Relaxed structures from a DFT study of the reaction Ti* + MoF6(g) → [1 Mo in Ti's place, with 2 F adsorbed]* + TiF4(g) at a top Ti atom (originally bonded to 5 O) on bare rutile TiO2(110)

They can include metastable forms and reference structures, such as a clean host or a free molecule. Learned potentials proposed many of the starting structures, and made any amorphous part.

A slab (F2H12MoO78Ti35), relaxed in r2SCAN+rVV10 with the first 54 atoms held:
128
Lattice="10.9719 0 0 3.3121 10.4601 0 0 0 30" pbc="T T F"
H 0.693 0.504 6
H 3.074 2.247 6
H 5.455 3.991 6
H 7.835 5.734 6
H 10.216 7.477 6
H 12.597 9.221 6
H 6.201 1.511 6.433
O 2.484 1.582 6.391
O 4.865 3.325 6.391
H 8.581 3.255 6.433
H 10.962 4.998 6.433
O 7.245 5.068 6.391
H 2.371 6.741 6.433
O 9.626 6.812 6.391
H 4.751 8.485 6.433
O 12.007 8.555 6.391
H 7.132 10.228 6.433
O 3.415 10.299 6.391
O 6.676 0.872 7.001
O 9.057 2.615 7.001
O 11.438 4.358 7.001
O 2.846 6.102 7.001
O 5.227 7.845 7.001
O 7.608 9.588 7.001
Ti 0 0 8.27
Ti 5.486 0 8.27
O 9.032 0.152 8.27
O 4.321 1.591 8.27
Ti 2.381 1.743 8.27
Ti 7.867 1.743 8.27
O 11.413 1.895 8.27
O 6.701 3.335 8.27
Ti 4.761 3.487 8.27
Ti 10.247 3.487 8.27
O 2.821 3.639 8.27
O 9.082 5.078 8.27
Ti 1.656 5.23 8.27
Ti 7.142 5.23 8.27
O 5.202 5.382 8.27
O 11.463 6.821 8.27
Ti 4.037 6.973 8.27
Ti 9.523 6.973 8.27
O 7.583 7.125 8.27
O 2.871 8.565 8.27
Ti 6.417 8.717 8.27
Ti 11.903 8.717 8.27
O 9.963 8.869 8.27
O 5.252 10.308 8.27
O 6.676 0.872 9.538
O 9.057 2.615 9.538
O 11.438 4.358 9.538
O 2.846 6.102 9.538
O 5.227 7.845 9.538
O 7.608 9.588 9.538
O 2.408 1.73 10.29
O 4.781 3.469 10.295
O 7.16 5.218 10.283
O 9.557 6.975 10.295
O 11.927 8.71 10.307
O 3.327 10.439 10.301
Ti 5.959 4.303 11.394
Ti 8.408 6.108 11.39
Ti 1.272 0.872 11.511
O 11.002 2.441 11.525
O 2.435 4.197 11.535
O 9.498 4.512 11.542
O 4.804 5.922 11.543
O 7.193 7.667 11.544
Ti 13.127 9.555 11.472
O 8.644 0.715 11.552
O 4.755 1.022 11.568
Ti 3.514 2.531 11.592
Ti 9.101 2.58 11.564
O 7.126 2.771 11.559
Ti 2.884 6.069 11.563
O 11.891 6.252 11.558
Ti 10.836 7.895 11.615
O 3.303 7.988 11.569
O 9.566 9.418 11.561
O 5.673 9.723 11.558
Ti 6.691 0.864 11.669
Ti 11.455 4.357 11.675
Ti 5.259 7.827 11.67
Ti 7.643 9.562 11.656
O 0.022 0.01 12.83
O 2.385 1.732 12.805
O 4.777 3.49 12.846
O 7.153 5.222 12.84
O 9.527 6.947 12.832
O 11.925 8.709 12.861
O 6.69 0.873 13.537
O 9.091 2.631 13.523
O 11.45 4.338 13.512
O 2.857 6.059 13.52
O 5.263 7.813 13.539
O 7.624 9.56 13.532
Ti 4.778 3.494 14.61
Ti 7.149 5.212 14.592
Ti 9.565 6.939 14.607
Ti 3.311 10.445 14.587
Ti 1.753 5.329 14.841
O 9.11 0.145 14.897
O 6.66 3.346 14.944
Ti 10.129 3.437 14.856
O 9.075 5.088 14.949
O 5.232 5.323 14.949
O 11.438 6.798 14.898
O 2.921 8.623 14.881
O 9.978 8.791 14.909
O 4.291 1.615 14.958
Ti 7.833 1.709 14.997
O 11.484 1.896 14.969
O 2.825 3.585 14.975
Ti 4.096 6.997 14.998
O 7.638 7.055 14.973
Ti 6.498 8.647 14.99
Ti 11.935 8.726 15.042
O 5.263 10.353 14.952
Ti 8.837 10.38 14.977
Mo 2.398 1.713 15.345
O 9.075 2.608 16.037
F 11.451 4.352 16.041
O 2.841 6.11 16.027
O 6.694 0.827 16.066
O 5.255 7.844 16.075
O 7.623 9.583 16.066
F 11.945 8.697 16.798
O 2.405 1.716 17.007

A slab (F2H12MoO78Ti35), relaxed in r2SCAN+rVV10 with the first 54 atoms held:
128
Lattice="10.9719 0 0 3.3121 10.4601 0 0 0 30" pbc="T T F"
H 0.693 0.504 6
H 3.074 2.247 6
H 5.455 3.991 6
H 7.835 5.734 6
H 10.216 7.477 6
H 12.597 9.221 6
H 6.201 1.511 6.433
O 2.484 1.582 6.391
O 4.865 3.325 6.391
H 8.581 3.255 6.433
H 10.962 4.998 6.433
O 7.245 5.068 6.391
H 2.371 6.741 6.433
O 9.626 6.812 6.391
H 4.751 8.485 6.433
O 12.007 8.555 6.391
H 7.132 10.228 6.433
O 3.415 10.299 6.391
O 6.676 0.872 7.001
O 9.057 2.615 7.001
O 11.438 4.358 7.001
O 2.846 6.102 7.001
O 5.227 7.845 7.001
O 7.608 9.588 7.001
Ti 0 0 8.27
Ti 5.486 0 8.27
O 9.032 0.152 8.27
O 4.321 1.591 8.27
Ti 2.381 1.743 8.27
Ti 7.867 1.743 8.27
O 11.413 1.895 8.27
O 6.701 3.335 8.27
Ti 4.761 3.487 8.27
Ti 10.247 3.487 8.27
O 2.821 3.639 8.27
O 9.082 5.078 8.27
Ti 1.656 5.23 8.27
Ti 7.142 5.23 8.27
O 5.202 5.382 8.27
O 11.463 6.821 8.27
Ti 4.037 6.973 8.27
Ti 9.523 6.973 8.27
O 7.583 7.125 8.27
O 2.871 8.565 8.27
Ti 6.417 8.717 8.27
Ti 11.903 8.717 8.27
O 9.963 8.869 8.27
O 5.252 10.308 8.27
O 6.676 0.872 9.538
O 9.057 2.615 9.538
O 11.438 4.358 9.538
O 2.846 6.102 9.538
O 5.227 7.845 9.538
O 7.608 9.588 9.538
O 2.375 1.711 10.308
O 4.776 3.466 10.285
O 7.159 5.219 10.293
O 9.538 6.964 10.292
O 11.946 8.726 10.291
O 3.351 10.459 10.318
Ti 5.932 4.314 11.408
Ti 10.774 7.871 11.406
Ti 3.49 2.531 11.497
O 2.428 4.203 11.528
O 9.49 4.518 11.539
O 4.802 5.92 11.537
Ti 8.358 6.084 11.454
O 11.889 6.269 11.533
O 7.193 7.661 11.546
O 9.579 9.413 11.54
Ti 13.219 9.646 11.498
O 8.638 0.713 11.551
O 4.755 1.016 11.559
O 11.002 2.454 11.557
Ti 9.081 2.587 11.565
O 7.125 2.773 11.553
Ti 2.862 6.088 11.569
O 3.295 7.987 11.569
O 5.684 9.723 11.59
Ti 1.234 0.872 11.722
Ti 6.682 0.864 11.67
Ti 11.454 4.351 11.677
Ti 5.249 7.832 11.672
Ti 7.625 9.574 11.661
O 2.421 1.763 12.832
O 4.785 3.494 12.825
O 7.155 5.223 12.843
O 9.539 6.955 12.838
O 11.89 8.694 12.823
O 3.316 10.452 12.886
O 6.691 0.863 13.535
O 9.073 2.634 13.517
O 11.44 4.384 13.508
O 2.846 6.065 13.521
O 5.255 7.796 13.535
O 7.658 9.544 13.531
Ti 4.771 3.476 14.585
Ti 7.149 5.207 14.613
Ti 9.548 6.924 14.611
Ti 11.89 8.699 14.585
Ti 10.143 3.413 14.84
O 9.028 0.081 14.88
O 4.319 1.626 14.921
O 11.517 1.954 14.879
O 6.677 3.353 14.945
O 2.855 3.608 14.939
Ti 1.759 5.318 14.859
O 11.446 6.824 14.949
O 2.831 8.548 14.879
O 5.312 10.36 14.854
Ti 7.824 1.711 14.998
O 9.075 5.085 14.96
O 5.247 5.329 14.956
Ti 4.106 6.968 14.997
O 7.634 7.055 14.977
Ti 6.481 8.668 14.98
O 9.996 8.792 14.963
Ti 8.828 10.393 14.99
Ti 14.232 10.37 14.97
Mo 2.381 1.707 15.267
O 9.103 2.572 16.024
F 11.453 4.353 16.038
O 2.857 6.087 16.039
O 6.681 0.846 16.075
O 5.231 7.876 16.063
O 7.613 9.586 16.066
F 0.045 0.018 16.728
O 2.403 1.711 16.929
